Relaxed structures from a DFT study of a single Ir adatom on Ir(111) with Ta in a quarter of its top layer

They can include metastable forms and reference structures, such as a clean host or a free molecule. Learned potentials proposed many of the starting structures, and made any amorphous part.

A clean slab (Ir60Ta4), relaxed in r2SCAN+rVV10 with the first 32 atoms held:
64
Lattice="10.8442 0 0 5.4221 9.3913 0 0 0 22.1" pbc="T T F"
Ir 1.355 0.783 2
Ir 4.067 0.783 2
Ir 6.778 0.783 2
Ir 9.489 0.783 2
Ir 2.711 3.13 2
Ir 5.422 3.13 2
Ir 8.133 3.13 2
Ir 10.844 3.13 2
Ir 4.067 5.478 2
Ir 6.778 5.478 2
Ir 9.489 5.478 2
Ir 12.2 5.478 2
Ir 5.422 7.826 2
Ir 8.133 7.826 2
Ir 10.844 7.826 2
Ir 13.555 7.826 2
Ir 2.711 1.565 4.214
Ir 5.422 1.565 4.214
Ir 8.133 1.565 4.214
Ir 10.844 1.565 4.214
Ir 4.067 3.913 4.214
Ir 6.778 3.913 4.214
Ir 9.489 3.913 4.214
Ir 12.2 3.913 4.214
Ir 5.422 6.261 4.214
Ir 8.133 6.261 4.214
Ir 10.844 6.261 4.214
Ir 13.555 6.261 4.214
Ir 6.778 8.609 4.214
Ir 9.489 8.609 4.214
Ir 12.2 8.609 4.214
Ir 14.911 8.609 4.214
Ir 0.006 0.004 6.423
Ir 2.705 0.004 6.423
Ir 5.428 0.004 6.423
Ir 8.127 0.004 6.423
Ir 1.355 2.341 6.423
Ir 4.067 2.348 6.436
Ir 6.778 2.341 6.423
Ir 9.489 2.348 6.436
Ir 2.717 4.699 6.423
Ir 5.416 4.699 6.423
Ir 8.139 4.699 6.423
Ir 10.838 4.699 6.423
Ir 4.067 7.036 6.423
Ir 6.778 7.043 6.436
Ir 9.489 7.036 6.423
Ir 12.2 7.043 6.436
Ir 4.067 0.807 8.589
Ir 9.489 0.807 8.589
Ir 2.732 3.118 8.589
Ir 5.401 3.118 8.589
Ir 8.155 3.118 8.589
Ir 10.823 3.118 8.589
Ir 6.778 5.503 8.589
Ir 12.2 5.503 8.589
Ir 5.443 7.814 8.589
Ir 8.112 7.814 8.589
Ir 10.866 7.814 8.589
Ir 13.534 7.814 8.589
Ta 1.355 0.783 8.666
Ta 6.778 0.783 8.666
Ta 4.067 5.478 8.666
Ta 9.489 5.478 8.666

A clean slab (Ir60Ta4), relaxed in PBEsol with the first 32 atoms held:
64
Lattice="10.834 0 0 5.417 9.3825 0 0 0 22.0792" pbc="T T F"
Ir 1.354 0.782 1.998
Ir 4.063 0.782 1.998
Ir 6.771 0.782 1.998
Ir 9.48 0.782 1.998
Ir 2.708 3.127 1.998
Ir 5.417 3.127 1.998
Ir 8.126 3.127 1.998
Ir 10.834 3.127 1.998
Ir 4.063 5.473 1.998
Ir 6.771 5.473 1.998
Ir 9.48 5.473 1.998
Ir 12.188 5.473 1.998
Ir 5.417 7.819 1.998
Ir 8.126 7.819 1.998
Ir 10.834 7.819 1.998
Ir 13.543 7.819 1.998
Ir 2.708 1.564 4.21
Ir 5.417 1.564 4.21
Ir 8.126 1.564 4.21
Ir 10.834 1.564 4.21
Ir 4.063 3.909 4.21
Ir 6.771 3.909 4.21
Ir 9.48 3.909 4.21
Ir 12.188 3.909 4.21
Ir 5.417 6.255 4.21
Ir 8.126 6.255 4.21
Ir 10.834 6.255 4.21
Ir 13.543 6.255 4.21
Ir 6.771 8.601 4.21
Ir 9.48 8.601 4.21
Ir 12.188 8.601 4.21
Ir 14.897 8.601 4.21
Ir 0.006 0.004 6.414
Ir 2.702 0.004 6.414
Ir 5.423 0.004 6.414
Ir 8.119 0.004 6.414
Ir 1.354 2.338 6.414
Ir 4.063 2.346 6.427
Ir 6.771 2.338 6.414
Ir 9.48 2.346 6.427
Ir 2.715 4.695 6.414
Ir 5.41 4.695 6.414
Ir 8.132 4.695 6.414
Ir 10.828 4.695 6.414
Ir 4.063 7.029 6.414
Ir 6.771 7.037 6.427
Ir 9.48 7.029 6.414
Ir 12.188 7.037 6.427
Ir 4.063 0.804 8.578
Ir 9.48 0.804 8.578
Ir 2.728 3.116 8.578
Ir 5.398 3.116 8.578
Ir 8.145 3.116 8.578
Ir 10.815 3.116 8.578
Ir 6.771 5.495 8.578
Ir 12.188 5.495 8.578
Ir 5.436 7.808 8.578
Ir 8.106 7.808 8.578
Ir 10.853 7.808 8.578
Ir 13.523 7.808 8.578
Ta 1.354 0.782 8.655
Ta 6.771 0.782 8.655
Ta 4.063 5.473 8.655
Ta 9.48 5.473 8.655

A clean slab (Ir60Ta4), relaxed in RPBE with the first 32 atoms held:
64
Lattice="10.9924 0 0 5.4962 9.5197 0 0 0 22.4021" pbc="T T F"
Ir 1.374 0.793 2.027
Ir 4.122 0.793 2.027
Ir 6.87 0.793 2.027
Ir 9.618 0.793 2.027
Ir 2.748 3.173 2.027
Ir 5.496 3.173 2.027
Ir 8.244 3.173 2.027
Ir 10.992 3.173 2.027
Ir 4.122 5.553 2.027
Ir 6.87 5.553 2.027
Ir 9.618 5.553 2.027
Ir 12.366 5.553 2.027
Ir 5.496 7.933 2.027
Ir 8.244 7.933 2.027
Ir 10.992 7.933 2.027
Ir 13.741 7.933 2.027
Ir 2.748 1.587 4.271
Ir 5.496 1.587 4.271
Ir 8.244 1.587 4.271
Ir 10.992 1.587 4.271
Ir 4.122 3.967 4.271
Ir 6.87 3.967 4.271
Ir 9.618 3.967 4.271
Ir 12.367 3.967 4.271
Ir 5.496 6.346 4.271
Ir 8.244 6.346 4.271
Ir 10.992 6.346 4.271
Ir 13.741 6.346 4.271
Ir 6.87 8.726 4.271
Ir 9.618 8.726 4.271
Ir 12.366 8.726 4.271
Ir 15.115 8.726 4.271
Ir 0.007 0.004 6.508
Ir 2.741 0.004 6.508
Ir 5.503 0.004 6.508
Ir 8.237 0.004 6.508
Ir 1.374 2.372 6.508
Ir 4.122 2.38 6.52
Ir 6.87 2.372 6.508
Ir 9.618 2.38 6.52
Ir 2.755 4.764 6.508
Ir 5.489 4.764 6.508
Ir 8.252 4.764 6.508
Ir 10.985 4.764 6.508
Ir 4.122 7.131 6.508
Ir 6.87 7.14 6.52
Ir 9.618 7.131 6.508
Ir 12.367 7.14 6.52
Ir 4.122 0.818 8.704
Ir 9.618 0.818 8.704
Ir 2.769 3.161 8.704
Ir 5.475 3.161 8.704
Ir 8.266 3.161 8.704
Ir 10.971 3.161 8.704
Ir 6.87 5.578 8.704
Ir 12.367 5.578 8.704
Ir 5.517 7.921 8.704
Ir 8.223 7.921 8.704
Ir 11.014 7.921 8.704
Ir 13.719 7.921 8.704
Ta 1.374 0.793 8.768
Ta 6.87 0.793 8.768
Ta 4.122 5.553 8.768
Ta 9.618 5.553 8.768
